Relaxed surfaces of HfZrO4 (I-4m2)

Miller indices refer to the conventional cell with roughly a = 4.0 Å, c = 10.6 Å. A slab's termination, or an adsorbate's site, needn't be the most stable one. Unless it was free, the lattice is the bulk crystal's, which may come from another functional.

A (100) slab (4 Hf, 16 O and 4 Zr atoms), relaxed in r2SCAN:
24
Lattice="4.0028 0 0 0 10.6228 0 0 0 21.0042" pbc="T T F"
O 2.001 0.458 7.394
O 0 2.17 7.368
O 2.001 4.612 7.474
O 0 8.688 7.469
Zr 2.001 2.688 7.685
Hf 0 10.616 7.696
Hf 2.001 5.309 9.342
Zr 0 7.955 9.309
O 0 5.805 9.372
O 2.001 7.424 9.362
O 2.001 3.103 9.602
O 0 10.216 9.589
O 2.001 4.905 11.415
O 0 8.415 11.403
O 2.001 0.494 11.632
O 0 2.113 11.642
Zr 2.001 2.644 11.695
Hf 0 10.62 11.663
Hf 2.001 5.305 13.308
Zr 0 7.999 13.319
O 2.001 3.376 13.535
O 0 9.923 13.53
O 0 5.769 13.61
O 2.001 7.482 13.636

A (100) slab with F added as an adsorbate (1 F, 8 Hf, 32 O and 8 Zr atoms, net moment 1 μB), relaxed in r2SCAN with the first 24 atoms held:
49
Lattice="8.0056 0 0 0 10.6228 0 0 0 21.0042" pbc="T T F"
O 2.001 0.458 6.144
O 6.004 0.458 6.144
O 0 2.17 6.118
O 4.003 2.17 6.118
O 2.001 4.612 6.224
O 6.004 4.612 6.224
O 0 8.688 6.219
O 4.003 8.688 6.219
Zr 2.001 2.688 6.435
Zr 6.004 2.688 6.435
Hf 0 10.616 6.446
Hf 4.003 10.616 6.446
Hf 2.001 5.309 8.092
Hf 6.004 5.309 8.092
O 0 5.805 8.122
O 4.003 5.805 8.122
O 2.001 7.424 8.112
O 6.004 7.424 8.112
Zr 0 7.955 8.059
Zr 4.003 7.955 8.059
O 0 10.216 8.339
O 4.003 10.216 8.339
O 2.001 3.103 8.352
O 6.004 3.103 8.352
O 6.006 4.881 10.144
O 0.006 8.398 10.135
O 4 8.397 10.135
O 2.008 5.002 10.249
O 2.003 0.457 10.414
O 6.006 0.456 10.399
O 0.001 2.078 10.358
O 4.006 2.078 10.36
Zr 6.007 2.604 10.434
Hf 4.011 10.577 10.431
Hf 8.001 10.578 10.43
Zr 2.004 2.576 10.453
Hf 6.007 5.264 12.043
Zr 0.019 7.933 12.051
Zr 3.989 7.933 12.052
O 1.999 3.297 12.245
O 6.005 3.33 12.262
O 0.003 5.713 12.28
O 4.006 5.711 12.281
O 4.01 9.859 12.277
O 8.003 9.86 12.277
O 2.004 7.443 12.398
O 6.007 7.426 12.361
Hf 2.004 5.241 12.59
F 2.004 5.286 14.497

A (100) slab with F added as an adsorbate (1 F, 8 Hf, 32 O and 8 Zr atoms, net moment 1 μB), relaxed in r2SCAN with the first 24 atoms held:
49
Lattice="8.0056 0 0 0 10.6228 0 0 0 21.0042" pbc="T T F"
O 2.001 0.458 6.144
O 6.004 0.458 6.144
O 0 2.17 6.118
O 4.003 2.17 6.118
O 2.001 4.612 6.224
O 6.004 4.612 6.224
O 0 8.688 6.219
O 4.003 8.688 6.219
Zr 2.001 2.688 6.435
Zr 6.004 2.688 6.435
Hf 0 10.616 6.446
Hf 4.003 10.616 6.446
Hf 2.001 5.309 8.092
Hf 6.004 5.309 8.092
O 0 5.805 8.122
O 4.003 5.805 8.122
O 2.001 7.424 8.112
O 6.004 7.424 8.112
Zr 0 7.955 8.059
Zr 4.003 7.955 8.059
O 0 10.216 8.339
O 4.003 10.216 8.339
O 2.001 3.103 8.352
O 6.004 3.103 8.352
O 3.999 8.409 10.139
O 2.008 4.89 10.153
O 5.998 4.888 10.152
Hf 0.001 0.012 10.329
O 0 8.502 10.337
O 2.004 0.492 10.354
O 6.005 0.489 10.361
O 0.001 2.118 10.367
O 4.004 2.101 10.389
Zr 2.01 2.634 10.441
Zr 5.998 2.634 10.442
Hf 4.003 10.604 10.42
Hf 2.013 5.282 12.049
Hf 5.991 5.283 12.048
Zr 4.002 7.97 12.063
O 0.02 9.913 12.218
O 1.997 3.348 12.275
O 6.01 3.349 12.276
O 4.002 5.714 12.336
O 4.003 9.9 12.272
O -0.001 5.731 12.355
O 2.032 7.42 12.359
O 5.972 7.421 12.353
Zr 8.004 7.875 12.494
F 7.997 8.084 14.403

A (100) slab with F added as an adsorbate (1 F, 8 Hf, 32 O and 8 Zr atoms, net moment 1 μB), relaxed in r2SCAN with the first 24 atoms held:
49
Lattice="8.0056 0 0 0 10.6228 0 0 0 21.0042" pbc="T T F"
O 2.001 0.458 6.144
O 6.004 0.458 6.144
O 0 2.17 6.118
O 4.003 2.17 6.118
O 2.001 4.612 6.224
O 6.004 4.612 6.224
O 0 8.688 6.219
O 4.003 8.688 6.219
Zr 2.001 2.688 6.435
Zr 6.004 2.688 6.435
Hf 0 10.616 6.446
Hf 4.003 10.616 6.446
Hf 2.001 5.309 8.092
Hf 6.004 5.309 8.092
O 0 5.805 8.122
O 4.003 5.805 8.122
O 2.001 7.424 8.112
O 6.004 7.424 8.112
Zr 0 7.955 8.059
Zr 4.003 7.955 8.059
O 0 10.216 8.339
O 4.003 10.216 8.339
O 2.001 3.103 8.352
O 6.004 3.103 8.352
O 0.16 8.447 10.131
O 3.843 8.447 10.131
O 6.004 4.837 10.163
O 2.002 4.912 10.177
O 6.004 0.48 10.342
O 2.002 0.496 10.441
O 0.004 2.109 10.394
O 4 2.109 10.395
Zr 6.005 2.638 10.433
Hf 0.003 10.613 10.411
Hf 4.001 10.613 10.411
Zr 2.002 2.647 10.452
O 6.004 7.4 11.258
Zr 4.014 7.974 12.033
Zr 7.994 7.974 12.033
Hf 2.001 5.31 12.069
Hf 6.004 5.286 12.071
O 2.001 3.384 12.293
O 6.005 3.37 12.285
O 2.002 7.504 12.293
O 4.114 9.88 12.277
O 7.896 9.88 12.276
O 4.012 5.782 12.4
O 7.997 5.783 12.399
F 6.006 7.395 13.356

A (100) slab with F added as an adsorbate (1 F, 8 Hf, 32 O and 8 Zr atoms, net moment 1 μB), relaxed in r2SCAN with the first 24 atoms held:
49
Lattice="8.0056 0 0 0 10.6228 0 0 0 21.0042" pbc="T T F"
O 2.001 0.458 6.144
O 6.004 0.458 6.144
O 0 2.17 6.118
O 4.003 2.17 6.118
O 2.001 4.612 6.224
O 6.004 4.612 6.224
O 0 8.688 6.219
O 4.003 8.688 6.219
Zr 2.001 2.688 6.435
Zr 6.004 2.688 6.435
Hf 0 10.616 6.446
Hf 4.003 10.616 6.446
Hf 2.001 5.309 8.092
Hf 6.004 5.309 8.092
O 0 5.805 8.122
O 4.003 5.805 8.122
O 2.001 7.424 8.112
O 6.004 7.424 8.112
Zr 0 7.955 8.059
Zr 4.003 7.955 8.059
O 0 10.216 8.339
O 4.003 10.216 8.339
O 2.001 3.103 8.352
O 6.004 3.103 8.352
O 5.815 4.874 10.14
O 2.122 4.877 10.151
O 4.051 8.417 10.162
O 7.987 8.461 10.158
Hf 0.007 0.002 10.401
Hf 4.006 0.006 10.413
O 2.008 0.498 10.385
O 6.008 0.505 10.376
O 0.006 2.127 10.359
O 4.007 2.118 10.444
Zr 6.011 2.644 10.441
Zr 2.006 2.668 10.45
O 7.962 5.836 11.357
Hf 5.946 5.321 12.011
Hf 1.971 5.34 12.053
Zr 0.013 8.024 12.098
Zr 4.024 8.015 12.078
O 1.915 3.419 12.289
O 6.108 3.417 12.283
O 3.976 5.758 12.306
O 2.022 7.525 12.316
O 4.024 9.932 12.284
O 7.997 9.934 12.281
O 6.033 7.433 12.472
F 0.295 5.92 13.442

A (100) slab (8 Hf, 32 O and 8 Zr atoms), relaxed in r2SCAN with the first 24 atoms held:
48
Lattice="8.0056 0 0 0 10.6228 0 0 0 21.0042" pbc="T T F"
O 2.001 0.458 6.144
O 6.004 0.458 6.144
O 0 2.17 6.118
O 4.003 2.17 6.118
O 2.001 4.612 6.224
O 6.004 4.612 6.224
O 0 8.688 6.219
O 4.003 8.688 6.219
Zr 2.001 2.688 6.435
Zr 6.004 2.688 6.435
Hf 0 10.616 6.446
Hf 4.003 10.616 6.446
Hf 2.001 5.309 8.092
Hf 6.004 5.309 8.092
O 0 5.805 8.122
O 4.003 5.805 8.122
O 2.001 7.424 8.112
O 6.004 7.424 8.112
Zr 0 7.955 8.059
Zr 4.003 7.955 8.059
O 0 10.216 8.339
O 4.003 10.216 8.339
O 2.001 3.103 8.352
O 6.004 3.103 8.352
O 2.001 4.905 10.165
O 6.005 4.904 10.165
O 0 8.415 10.152
O 4.003 8.415 10.153
O 2.002 0.494 10.382
O 6.004 0.494 10.382
O 0 2.112 10.394
O 4.003 2.113 10.392
Zr 2.002 2.643 10.444
Zr 6.004 2.643 10.444
Hf 0 10.62 10.413
Hf 4.003 10.62 10.412
Hf 2.002 5.305 12.058
Hf 6.004 5.305 12.058
Zr 0 7.999 12.07
Zr 4.004 8 12.07
O 2.002 3.377 12.287
O 6.003 3.377 12.287
O 0 9.924 12.279
O 4.003 9.923 12.28
O 0 5.769 12.357
O 4.003 5.77 12.359
O 2.001 7.482 12.389
O 6.004 7.482 12.39

A (100) slab (8 Hf, 32 O and 8 Zr atoms), relaxed in HSE06+D4 with the first 24 atoms held:
48
Lattice="8.0056 0 0 0 10.6228 0 0 0 21.0042" pbc="T T F"
O 2.001 0.458 6.144
O 6.004 0.458 6.144
O 0 2.17 6.118
O 4.003 2.17 6.118
O 2.001 4.612 6.224
O 6.004 4.612 6.224
O 0 8.688 6.219
O 4.003 8.688 6.219
Zr 2.001 2.688 6.435
Zr 6.004 2.688 6.435
Hf 0 10.616 6.446
Hf 4.003 10.616 6.446
Hf 2.001 5.309 8.092
Hf 6.004 5.309 8.092
O 0 5.805 8.122
O 4.003 5.805 8.122
O 2.001 7.424 8.112
O 6.004 7.424 8.112
Zr 0 7.955 8.059
Zr 4.003 7.955 8.059
O 0 10.216 8.339
O 4.003 10.216 8.339
O 2.001 3.103 8.352
O 6.004 3.103 8.352
O 0 8.419 10.13
O 4.003 8.419 10.13
O 2.001 4.892 10.151
O 6.004 4.892 10.151
Hf 0 0.005 10.4
Hf 4.003 0.005 10.4
O 2.001 0.507 10.372
O 6.004 0.507 10.372
O 0 2.115 10.378
O 4.003 2.115 10.378
Zr 2.001 2.64 10.429
Zr 6.004 2.64 10.429
Hf 2.001 5.304 12.035
Hf 6.004 5.304 12.035
Zr 0 7.991 12.03
Zr 4.003 7.991 12.03
O 2.001 3.378 12.258
O 6.004 3.378 12.258
O 0 5.778 12.326
O 4.003 5.778 12.326
O 2.001 7.477 12.33
O 6.004 7.477 12.33
O 0 9.901 12.255
O 4.003 9.901 12.255

A (100) slab with F added as an adsorbate (1 F, 8 Hf, 32 O and 8 Zr atoms, net moment 1 μB), relaxed in HSE06+D4 with the first 24 atoms held:
49
Lattice="8.0056 0 0 0 10.6228 0 0 0 21.0042" pbc="T T F"
O 2.001 0.458 6.144
O 6.004 0.458 6.144
O 0 2.17 6.118
O 4.003 2.17 6.118
O 2.001 4.612 6.224
O 6.004 4.612 6.224
O 0 8.688 6.219
O 4.003 8.688 6.219
Zr 2.001 2.688 6.435
Zr 6.004 2.688 6.435
Hf 0 10.616 6.446
Hf 4.003 10.616 6.446
Hf 2.001 5.309 8.092
Hf 6.004 5.309 8.092
O 0 5.805 8.122
O 4.003 5.805 8.122
O 2.001 7.424 8.112
O 6.004 7.424 8.112
Zr 0 7.955 8.059
Zr 4.003 7.955 8.059
O 0 10.216 8.339
O 4.003 10.216 8.339
O 2.001 3.103 8.352
O 6.004 3.103 8.352
O 2.014 4.872 10.14
O 5.99 4.871 10.14
O 4.002 8.408 10.112
Hf -0.001 0.024 10.309
O 2.002 0.5 10.349
O -0.001 2.121 10.342
O 8.005 8.515 10.312
O 6.003 0.499 10.352
O 4.002 2.096 10.368
Zr 2.009 2.626 10.421
Zr 5.995 2.627 10.422
Hf 4.002 10.608 10.406
Hf 2.016 5.268 12.03
Hf 5.987 5.269 12.03
Zr 4.001 7.952 12.017
O 2 3.336 12.247
O 6.004 3.336 12.247
O 0.007 9.897 12.195
O 4.001 9.867 12.245
O 4.002 5.716 12.317
O 8.004 5.721 12.31
O 2.03 7.404 12.283
O 5.973 7.404 12.281
Zr 8.004 7.844 12.409
F 8.001 8.055 14.315
